Relaxed surfaces of Li3Al3Zn2Be2S10 (P21)

Miller indices refer to the conventional cell with roughly a = 7.5 Å, b = 6.1 Å, c = 16.2 Å, beta = 96.7°. A slab's termination, or an adsorbate's site, needn't be the most stable one. Unless it was free, the lattice is the bulk crystal's, which may come from another functional.

A (102) slab (12 Al, 8 Be, 12 Li, 40 S and 8 Zn atoms), relaxed in r2SCAN:
80
Lattice="6.1026 0 0 0 23.2237 0 0 0 24.6847" pbc="T T F"
S 2.438 4.526 6.998
Li 0.093 4.781 7.224
S 5.388 6.983 7.481
S 2.445 14.47 7.734
Li 0.071 14.576 7.816
Zn 3.29 6.367 7.978
S 2.424 0.96 8.11
S 5.131 16.654 8.135
Li 0.063 0.958 8.226
Al 3.003 3.093 8.595
Be 3.252 16.116 8.573
S 5.287 3.087 8.732
S 2.351 10.883 8.814
S 2.064 20.746 9.178
Al 2.979 13.001 9.306
Zn 0.187 11.035 9.382
Al 6.071 7.372 9.534
S 5.277 13.057 9.493
S 2.235 7.575 9.66
Al 2.961 22.742 9.732
Be 0.149 20.818 9.808
S 5.266 22.599 9.772
S 2.228 17.199 10.009
Al 6.055 17.131 10.074
Be 3.025 9.464 10.242
S 5.154 9.326 10.284
S 2.233 3.762 10.615
Al 6.089 3.788 10.71
S 5.362 19.23 10.686
Zn 3.013 19.286 10.717
S 5.39 5.886 11.125
Li 2.971 5.94 11.304
S 2.092 13.596 11.307
Be 6.058 13.711 11.372
S 2.306 0.031 11.842
S 5.425 15.714 11.765
Li 2.996 15.758 11.769
Zn 6.067 0.249 11.854
Li 3.007 2.311 12.276
S 2.369 9.939 12.269
S 5.42 2.422 12.416
Li 6.059 10.051 12.409
Zn 3.016 12.112 12.831
S 5.357 12.331 12.842
Li 6.047 19.827 12.916
S 2.374 19.871 12.92
Be 3.007 21.875 13.313
Li 6.023 6.422 13.381
S 5.144 21.989 13.377
S 2.339 6.476 13.56
Al 3.038 8.573 13.975
Zn 6.064 16.299 13.968
S 2.311 16.355 13.999
S 5.284 8.599 14.07
Be 6.076 2.898 14.443
S 2.103 3.036 14.401
Al 3.003 18.454 14.611
S 5.279 18.387 14.676
S 2.214 12.986 14.913
Be 3.201 14.767 14.877
S 5.286 4.787 15.024
Al 6.013 12.843 14.952
Al 3.02 4.989 15.151
S 2.226 22.529 15.192
Zn 3.239 1.327 15.303
Al 6.03 22.584 15.379
S 5.115 14.839 15.507
S 5.402 1.479 15.87
S 2.235 9.274 15.953
Al 6.054 9.269 16.09
Be 0.201 19.469 16.112
Li 3.114 11.403 16.459
S 2.079 18.931 16.55
S 5.475 11.402 16.575
Zn 0.239 5.995 16.706
Li 3.122 21.009 16.869
S 5.497 21.115 16.951
S 2.337 5.378 17.204
Li 3.144 7.58 17.46
S 5.489 7.835 17.687

A (001) slab (6 Al, 4 Be, 6 Li, 20 S and 4 Zn atoms), relaxed in r2SCAN with the first 16 atoms held:
40
Lattice="6.1026 0 0 0 7.53 0 0 0 28.2823" pbc="T T F"
S 2.263 5.504 11.408
Al 0.014 5.57 11.484
Li 6.073 1.745 11.587
S 2.362 1.859 11.616
Li 3.053 5.584 13.675
S 5.463 5.716 13.653
Al 3.042 1.829 13.769
S 5.305 1.698 13.852
S 2.129 0.003 14.707
Zn 0.001 3.721 14.761
Be 6.101 7.465 14.751
S 2.342 3.645 14.901
S 5.403 7.397 16.765
Zn 3.059 7.469 16.84
Be 3.047 3.699 16.9
S 5.178 3.771 16.894
S 5.517 5.551 6.95
S 5.239 1.686 7.154
Zn 3.424 5.508 7.635
Be 3.365 1.697 7.721
S 2.289 7.492 8.003
Al 6.07 7.376 8.073
Li 0 3.621 8.187
S 2.442 3.487 8.307
S 5.449 7.359 10.294
Li 3.043 7.47 10.349
Al 3.088 3.651 10.495
S 5.329 3.713 10.523
S 2.276 5.474 17.792
Al 0.017 5.557 17.84
Li 0.013 1.855 17.942
S 2.444 1.932 17.973
S 5.491 5.553 20.039
Li 3.04 5.606 20.12
Al 3.022 1.949 20.207
S 5.347 2.018 20.298
Be 0.322 3.751 20.608
Zn 0.36 0.041 20.688
S 2.484 0.07 21.248
S 2.18 3.723 21.237

A (100) slab (12 Al, 8 Be, 12 Li, 40 S and 8 Zn atoms), relaxed in r2SCAN with the first 32 atoms held:
80
Lattice="6.1026 0 0 0 16.1748 0 0 0 28.5869" pbc="T T F"
S 2.264 0.992 11.388
Al 6.101 0.913 11.483
Li 3.044 14.93 11.83
S 5.461 14.932 11.756
Al 6.094 10.773 12.287
S 2.253 10.869 12.409
S 5.413 8.629 12.482
Li 3.022 8.612 12.599
Be 6.101 4.227 13.05
S 2.129 4.279 13.112
S 5.403 2.218 13.192
Zn 3.059 2.15 13.272
Zn 0.008 14.025 13.846
S 2.352 13.957 13.926
S 5.18 11.896 14.006
Be 3.05 11.948 14.068
Li 6.073 7.563 14.519
S 2.362 7.546 14.635
S 5.305 5.306 14.709
Al 3.042 5.402 14.831
Li 6.095 1.244 15.288
S 2.41 1.243 15.362
Al 3.049 15.262 15.635
S 5.315 15.183 15.73
S 2.412 11.038 15.922
Li 0.002 11.074 16.051
Al 3.066 8.896 16.295
S 5.315 8.828 16.368
S 2.342 4.466 16.755
Zn 0.001 4.613 16.816
Be 3.047 2.483 17.017
S 5.178 2.497 17.088
S 2.464 6.841 7.011
S 5.336 4.425 7.185
Li 0.099 6.605 7.163
S 2.465 0.565 7.85
Al 3.342 4.984 7.763
Li 0.102 0.29 7.945
S 5.312 14.284 8.2
S 2.461 10.296 8.371
Li 0.11 10.295 8.623
Al 3.273 14.879 8.605
S 5.316 8.042 8.835
Al 3.035 8.215 8.762
S 2.317 3.712 9.241
Zn 6.059 3.863 9.317
Be 3.053 1.708 9.504
S 5.196 1.714 9.595
S 2.107 13.632 9.988
Be 6.055 13.704 10.065
Zn 3.049 11.48 10.25
S 5.395 11.704 10.369
S 2.274 7.328 10.698
Al 0.024 7.304 10.803
Li 3.044 5.107 11.105
S 5.457 5.159 11.199
S 2.138 14.476 17.538
Be 0.001 14.468 17.566
Zn 3.051 12.344 17.766
S 5.396 12.476 17.872
S 2.265 8.186 18.262
Al 0.009 8.117 18.356
Li 2.972 5.942 18.653
S 5.442 5.943 18.658
S 2.273 1.778 18.861
Al 6.099 1.717 18.99
S 5.445 15.728 19.194
Li 3.021 15.732 19.463
Al 6.045 11.516 19.828
S 2.246 11.649 19.896
Be 0.306 4.789 20.099
Li 3.106 9.422 20.114
S 5.487 9.359 20.117
Zn 3.204 3.38 20.241
S 5.428 3.055 20.681
S 2.113 5.218 20.756
Zn 0.315 14.538 20.926
Be 3.181 13.115 21.029
S 5.147 12.723 21.51
S 2.398 14.828 21.58

A (101) slab (12 Al, 8 Be, 12 Li, 40 S and 8 Zn atoms), relaxed in r2SCAN:
80
Lattice="6.1026 0 0 0 18.5413 0 0 0 25.3657" pbc="T T F"
S 2.363 0.047 7.021
S 2.071 14.81 6.97
S 2.448 11.035 7.06
S 2.11 3.723 7.233
S 2.456 7.329 7.191
Li 0.094 7.301 7.295
Li 0.112 11.194 7.295
Al 0.361 18.508 7.723
Be 0.31 14.875 7.756
Be 0.21 3.631 7.859
Zn 2.893 13.032 8.129
S 5.365 1.849 8.184
Al 3.02 9.276 8.247
Li 2.977 16.558 8.195
Zn 2.968 1.844 8.3
S 5.294 5.32 8.335
Al 2.986 5.496 8.331
S 5.332 13.212 8.301
S 5.432 16.671 8.346
S 5.305 9.2 8.366
S 2.248 9.273 10.375
Al 6.062 13.046 10.43
S 2.313 5.379 10.495
Al 0.009 9.302 10.454
S 2.212 13.218 10.48
Li 6.044 1.835 10.592
S 2.371 1.863 10.586
Zn 6.081 5.606 10.578
S 2.32 16.644 10.63
Zn 6.087 16.631 10.678
S 5.384 11.172 11.474
Be 3.003 3.689 11.554
S 5.137 3.74 11.629
Li 3.019 7.413 11.587
Li 2.972 11.212 11.553
Be 2.995 14.83 11.582
S 5.131 14.758 11.585
S 5.418 7.518 11.708
Al 2.999 18.512 11.683
S 5.268 18.495 11.83
S 2.217 3.791 13.535
S 2.086 0.004 13.736
Al 6.05 3.774 13.682
S 2.366 14.768 13.658
Be 6.054 0.056 13.811
S 2.08 7.527 13.781
Be 6.046 7.456 13.784
Li 6.023 11.074 13.813
Li 6.07 14.873 13.779
S 2.333 11.114 13.891
S 5.371 5.642 14.736
Zn 3.036 5.655 14.687
Li 2.992 1.909 14.774
S 5.422 1.881 14.779
Zn 3.03 16.68 14.788
S 5.264 9.068 14.886
Al 3.011 9.24 14.936
Al 3.06 12.984 14.912
S 5.364 16.907 14.871
S 5.299 13.013 14.991
S 2.38 5.615 17.02
S 2.254 13.086 16.999
Al 6.037 16.79 17.035
S 2.243 16.966 17.03
Zn 6.019 1.901 17.065
S 2.281 9.074 17.065
Al 6.071 13.01 17.119
S 2.314 1.895 17.181
Li 6.029 5.728 17.171
Zn 5.944 9.254 17.237
Be 3.261 0.114 17.507
Al 3.413 3.778 17.643
Be 3.361 7.411 17.61
S 5.161 0.021 18.133
Li 3.163 11.092 18.07
Li 3.145 14.985 18.07
S 5.507 14.957 18.174
S 5.414 3.698 18.345
S 5.499 11.251 18.306
S 5.122 7.476 18.396
